Relaxed structures from a DFT study of C on O's site next to Ta on Hf's site in HfO2 (P21/c); at a 4-fold site of O

They can include metastable forms, forms that only their symmetry keeps from distorting, and reference structures, such as a clean host or a free molecule. Many lattices were held, and may come from another functional. Learned potentials proposed many of the starting structures, and made any amorphous part.

A supercell with the defect (1 C, 31 Hf, 63 O and 1 Ta atoms, charge -1), relaxed in r2SCAN:
96
Lattice="1.7293 0 -10.4475 9.3624 0 5.2101 -5.1136 -10.3633 0.0068" pbc="T T T"
O -1.317 -8.627 -9.64
Hf 0.409 -2.37 -9.357
Hf -2.487 -10.15 -8.932
O 4.36 -0.849 -8.67
O -0.774 -6.056 -8.639
O 1.056 -9.027 -7.945
O 1.033 -3.846 -7.937
O 1.564 -1.34 -7.794
O 1.538 -6.52 -7.717
O -1.731 -9.489 -7.044
O 3.357 -4.342 -7.022
Hf 5.074 -5.396 -6.758
Hf 5.09 -0.223 -6.757
Hf -0.027 -5.403 -6.739
Hf 2.182 -7.997 -6.305
Hf 2.154 -2.76 -6.292
Hf 7.3 -2.809 -6.315
O 3.956 -1.76 -6.067
O -1.209 -6.914 -6.013
O 3.911 -6.919 -6.039
O 5.738 -9.103 -5.362
O 0.617 -9.118 -5.328
O 0.614 -3.973 -5.325
O 5.735 -3.925 -5.34
O 1.107 -6.466 -5.1
O 6.222 -6.436 -5.122
O 6.236 -1.258 -5.113
C 1.18 -1.177 -5.094
O -2.199 -8.706 -4.423
O 2.939 -8.652 -4.417
O 2.963 -3.487 -4.416
O 8.048 -3.468 -4.429
Hf 4.644 -2.371 -4.151
Hf -0.409 -2.325 -4.16
Hf -0.468 -7.572 -4.13
Hf 4.659 -7.556 -4.148
Ta -3.394 -10.194 -3.77
Hf 1.768 -10.155 -3.677
Hf 1.754 -4.961 -3.704
Hf 6.868 -4.964 -3.711
O -1.643 -6.071 -3.41
O 3.476 -6.062 -3.422
O 8.583 -0.887 -3.42
O 3.45 -0.827 -3.439
O 0.177 -9.027 -2.719
O 5.316 -9.029 -2.741
O 0.2 -3.832 -2.715
O 5.301 -3.849 -2.735
O 0.674 -6.518 -2.5
O 5.791 -6.52 -2.513
O 0.7 -1.297 -2.467
O 5.756 -1.334 -2.516
O -2.627 -9.516 -1.783
O 2.489 -9.49 -1.791
O 2.501 -4.317 -1.806
O 7.61 -4.323 -1.818
Hf -0.883 -5.394 -1.523
Hf 4.225 -5.394 -1.532
Hf 4.207 -0.207 -1.53
Hf 9.38 -0.224 -1.507
Hf 1.329 -7.991 -1.083
Hf 6.436 -7.997 -1.113
Hf 1.323 -2.805 -1.091
Hf 6.44 -2.808 -1.091
O -2.064 -6.903 -0.81
O 3.038 -6.885 -0.806
O 3.055 -1.738 -0.825
O 8.108 -1.699 -0.831
O -0.247 -9.103 -0.11
O 4.845 -8.995 -0.132
O -0.246 -3.923 -0.107
O 4.846 -3.916 -0.118
O 0.24 -6.428 0.118
O 5.372 -6.409 0.095
O 0.245 -1.254 0.095
O 5.352 -1.25 0.107
O 2.064 -8.627 0.818
O 7.182 -3.48 0.771
O 2.059 -3.442 0.813
Hf -1.321 -7.552 1.088
Hf 3.802 -7.546 1.076
Hf 3.794 -2.374 1.079
Hf 0.899 -10.148 1.526
Hf 0.892 -4.952 1.544
Hf 6.016 -4.948 1.508
O 2.616 -6.034 1.791
O 7.705 -0.884 1.818
O 4.454 -9.076 2.441
O 4.441 -3.849 2.495
O 4.919 -6.539 2.71
O 4.927 -1.338 2.718
O 1.635 -9.494 3.421
O 6.754 -4.313 3.408
Hf 8.47 -0.225 3.684
Hf 5.585 -8.002 4.112
O 7.291 -1.723 4.412

A supercell with the defect (1 C, 31 Hf, 63 O and 1 Ta atoms, charge -1), relaxed in HSE06:
96
Lattice="1.7293 0 -10.4475 9.3624 0 5.2101 -5.1136 -10.3633 0.0068" pbc="T T T"
O -1.306 -8.646 -9.658
Hf 0.405 -2.37 -9.357
Hf -2.484 -10.15 -8.931
O 4.349 -0.867 -8.652
O -0.786 -6.074 -8.62
O 1.068 -9.03 -7.953
O 1.044 -3.849 -7.945
O 1.553 -1.339 -7.788
O 1.526 -6.519 -7.707
O -1.722 -9.475 -7.059
O 3.369 -4.325 -7.041
Hf 5.069 -5.398 -6.758
Hf 5.085 -0.225 -6.756
Hf -0.032 -5.404 -6.739
Hf 2.186 -7.999 -6.304
Hf 2.157 -2.759 -6.291
Hf 7.304 -2.81 -6.315
O 3.949 -1.747 -6.052
O -1.221 -6.898 -5.994
O 3.897 -6.9 -6.018
O 5.749 -9.101 -5.371
O 0.627 -9.117 -5.337
O 0.627 -3.972 -5.333
O 5.746 -3.924 -5.349
O 1.095 -6.469 -5.09
O 6.209 -6.437 -5.112
O 6.225 -1.26 -5.105
C 1.175 -1.176 -5.089
O -2.192 -8.724 -4.44
O 2.95 -8.67 -4.435
O 2.972 -3.502 -4.434
O 8.06 -3.487 -4.449
Hf 4.639 -2.37 -4.151
Hf -0.412 -2.322 -4.159
Hf -0.473 -7.572 -4.129
Hf 4.654 -7.554 -4.147
Ta -3.394 -10.196 -3.775
Hf 1.773 -10.156 -3.677
Hf 1.759 -4.959 -3.705
Hf 6.873 -4.963 -3.711
O -1.654 -6.088 -3.392
O 3.465 -6.078 -3.404
O 8.571 -0.906 -3.399
O 3.438 -0.84 -3.426
O 0.187 -9.028 -2.727
O 5.328 -9.031 -2.748
O 5.312 -3.851 -2.744
O 0.212 -3.833 -2.722
O 0.662 -6.516 -2.491
O 5.78 -6.519 -2.503
O 0.692 -1.294 -2.461
O 5.743 -1.333 -2.509
O -2.616 -9.497 -1.801
O 2.499 -9.473 -1.809
O 2.513 -4.299 -1.825
O 7.622 -4.306 -1.836
Hf -0.888 -5.395 -1.522
Hf 4.22 -5.394 -1.532
Hf 4.201 -0.206 -1.532
Hf 9.378 -0.226 -1.504
Hf 1.334 -7.992 -1.083
Hf 6.441 -7.998 -1.112
Hf 1.328 -2.806 -1.092
Hf 6.445 -2.808 -1.09
O -2.077 -6.885 -0.789
O 3.027 -6.867 -0.787
O 3.044 -1.72 -0.807
O 8.099 -1.683 -0.81
O -0.236 -9.1 -0.118
O 4.854 -8.992 -0.138
O -0.235 -3.92 -0.116
O 4.857 -3.911 -0.127
O 0.227 -6.429 0.127
O 5.359 -6.408 0.105
O 0.234 -1.256 0.102
O 5.341 -1.25 0.116
O 2.075 -8.644 0.798
O 2.071 -3.461 0.793
O 7.193 -3.496 0.753
Hf -1.325 -7.552 1.09
Hf 3.799 -7.547 1.075
Hf 3.79 -2.373 1.078
Hf 0.904 -10.146 1.525
Hf 0.897 -4.951 1.544
Hf 6.022 -4.947 1.506
O 2.603 -6.054 1.81
O 7.697 -0.898 1.835
O 4.466 -9.08 2.43
O 4.452 -3.852 2.486
O 4.906 -6.541 2.719
O 4.917 -1.336 2.726
O 1.648 -9.475 3.402
O 6.765 -4.296 3.39
Hf 8.466 -0.225 3.684
Hf 5.591 -8.004 4.112
O 7.279 -1.704 4.431

A supercell with the defect (1 C, 31 Hf, 63 O and 1 Ta atoms, charge -1), relaxed in PBEsol:
96
Lattice="1.7293 0 -10.4475 9.3624 0 5.2101 -5.1136 -10.3633 0.0068" pbc="T T T"
O -1.314 -8.629 -9.644
Hf 0.41 -2.366 -9.357
Hf -2.491 -10.145 -8.931
O 4.357 -0.849 -8.668
O -0.777 -6.056 -8.638
O 1.056 -9.027 -7.944
O 1.033 -3.845 -7.935
O 1.563 -1.34 -7.794
O 1.537 -6.522 -7.719
O -1.729 -9.49 -7.045
O 3.358 -4.344 -7.022
Hf 5.075 -5.401 -6.758
Hf 5.092 -0.229 -6.756
Hf -0.025 -5.408 -6.739
Hf 2.18 -8.002 -6.306
Hf 2.149 -2.765 -6.293
Hf 7.297 -2.815 -6.316
O 3.952 -1.76 -6.065
O -1.211 -6.914 -6.012
O 3.909 -6.92 -6.038
O 5.737 -9.104 -5.359
O 0.618 -9.119 -5.326
O 0.613 -3.973 -5.323
O 5.734 -3.926 -5.338
O 1.107 -6.465 -5.102
O 6.221 -6.436 -5.124
O 6.235 -1.257 -5.115
C 1.186 -1.181 -5.095
O -2.196 -8.705 -4.423
O 2.94 -8.651 -4.418
O 2.963 -3.486 -4.417
O 8.049 -3.469 -4.431
Hf 4.644 -2.365 -4.151
Hf -0.403 -2.319 -4.161
Hf -0.464 -7.566 -4.129
Hf 4.66 -7.551 -4.147
Ta -3.397 -10.182 -3.768
Hf 1.766 -10.151 -3.677
Hf 1.753 -4.956 -3.704
Hf 6.865 -4.959 -3.711
O -1.644 -6.071 -3.409
O 3.475 -6.06 -3.421
O 8.581 -0.889 -3.417
O 3.448 -0.824 -3.442
O 0.178 -9.026 -2.717
O 5.316 -9.028 -2.737
O 0.201 -3.83 -2.713
O 5.302 -3.847 -2.733
O 0.674 -6.519 -2.502
O 5.791 -6.521 -2.514
O 0.7 -1.296 -2.472
O 5.755 -1.335 -2.518
O -2.629 -9.519 -1.79
O 2.492 -9.491 -1.792
O 2.503 -4.317 -1.807
O 7.613 -4.323 -1.82
Hf -0.88 -5.399 -1.523
Hf 4.228 -5.399 -1.532
Hf 4.21 -0.212 -1.531
Hf 9.385 -0.231 -1.505
Hf 1.328 -7.996 -1.084
Hf 6.435 -8.003 -1.112
Hf 1.321 -2.809 -1.092
Hf 6.439 -2.813 -1.09
O -2.066 -6.905 -0.81
O 3.038 -6.886 -0.805
O 3.053 -1.738 -0.825
O 8.106 -1.695 -0.827
O -0.246 -9.104 -0.109
O 4.847 -9.002 -0.123
O -0.246 -3.923 -0.106
O 4.847 -3.916 -0.116
O 0.239 -6.427 0.116
O 5.372 -6.41 0.094
O 0.244 -1.254 0.093
O 5.351 -1.249 0.105
O 2.065 -8.625 0.817
O 7.187 -3.479 0.77
O 2.061 -3.442 0.81
Hf -1.319 -7.548 1.088
Hf 3.804 -7.541 1.077
Hf 3.796 -2.369 1.079
Hf 0.898 -10.143 1.525
Hf 0.89 -4.947 1.543
Hf 6.015 -4.943 1.507
O 2.613 -6.033 1.792
O 7.705 -0.881 1.818
O 4.453 -9.073 2.445
O 4.441 -3.848 2.497
O 4.918 -6.539 2.709
O 4.927 -1.339 2.715
O 1.636 -9.495 3.42
O 6.756 -4.314 3.407
Hf 8.47 -0.23 3.685
Hf 5.582 -8.006 4.112
O 7.288 -1.724 4.413

A supercell with the defect (1 C, 31 Hf, 63 O and 1 Ta atoms, charge -1), relaxed in RPBE:
96
Lattice="1.7293 0 -10.4475 9.3624 0 5.2101 -5.1136 -10.3633 0.0068" pbc="T T T"
O -1.34 -8.59 -9.609
Hf 0.412 -2.37 -9.359
Hf -2.49 -10.147 -8.933
O -0.75 -6.018 -8.676
O 4.384 -0.812 -8.707
O 1.04 -9.022 -7.935
O 1.017 -3.839 -7.927
O 1.582 -1.343 -7.801
O 1.553 -6.525 -7.728
O -1.75 -9.519 -7.016
O 3.33 -4.38 -6.984
Hf 5.076 -5.395 -6.759
Hf 5.093 -0.223 -6.757
Hf -0.023 -5.402 -6.741
Hf 2.179 -7.997 -6.304
Hf 2.15 -2.758 -6.292
Hf 7.295 -2.81 -6.313
O 3.937 -6.958 -6.077
O 3.974 -1.791 -6.1
O -1.186 -6.946 -6.048
O 5.722 -9.108 -5.351
O 0.603 -9.123 -5.317
O 0.596 -3.973 -5.314
O 5.718 -3.929 -5.329
O 1.123 -6.459 -5.111
O 6.238 -6.432 -5.135
O 6.25 -1.252 -5.123
C 1.194 -1.178 -5.104
O -2.216 -8.675 -4.391
O 2.915 -8.614 -4.381
O 2.942 -3.455 -4.382
O 8.023 -3.431 -4.394
Hf 4.646 -2.368 -4.151
Hf -0.398 -2.323 -4.166
Hf -0.463 -7.571 -4.132
Hf 4.664 -7.556 -4.15
Ta -3.4 -10.192 -3.768
Hf 1.765 -10.154 -3.674
Hf 1.751 -4.961 -3.703
Hf 6.864 -4.963 -3.709
O 3.499 -6.027 -3.457
O 3.467 -0.798 -3.469
O 8.609 -0.849 -3.457
O -1.621 -6.038 -3.444
O 0.161 -9.023 -2.707
O 5.301 -9.024 -2.73
O 0.185 -3.826 -2.705
O 5.286 -3.843 -2.724
O 0.691 -6.524 -2.511
O 5.808 -6.525 -2.524
O 0.716 -1.3 -2.481
O 5.77 -1.338 -2.526
O -2.653 -9.553 -1.751
O 2.468 -9.527 -1.753
O 2.477 -4.354 -1.77
O 7.587 -4.359 -1.784
Hf -0.878 -5.394 -1.525
Hf 4.23 -5.396 -1.534
Hf 4.21 -0.208 -1.53
Hf 9.389 -0.227 -1.506
Hf 1.326 -7.993 -1.081
Hf 6.433 -7.999 -1.11
Hf 1.32 -2.806 -1.09
Hf 6.436 -2.809 -1.088
O 3.078 -1.776 -0.859
O 8.134 -1.733 -0.869
O -2.039 -6.941 -0.847
O 3.061 -6.921 -0.84
O -0.262 -9.108 -0.099
O 4.834 -9.009 -0.117
O -0.261 -3.928 -0.097
O 4.831 -3.924 -0.106
O 0.256 -6.424 0.107
O 5.39 -6.41 0.086
O 0.259 -1.25 0.084
O 5.366 -1.246 0.097
O 2.035 -3.405 0.849
O 7.164 -3.444 0.805
O 2.04 -8.59 0.856
Hf -1.317 -7.551 1.086
Hf 3.803 -7.543 1.078
Hf 3.796 -2.374 1.079
Hf 0.894 -10.148 1.527
Hf 0.886 -4.952 1.545
Hf 6.013 -4.947 1.509
O 2.639 -5.993 1.755
O 7.724 -0.852 1.784
O 4.436 -9.069 2.455
O 4.425 -3.844 2.507
O 4.935 -6.54 2.699
O 4.942 -1.342 2.708
O 6.73 -4.35 3.444
O 1.609 -9.533 3.458
Hf 8.472 -0.226 3.682
Hf 5.58 -8.001 4.111
O 7.314 -1.761 4.376
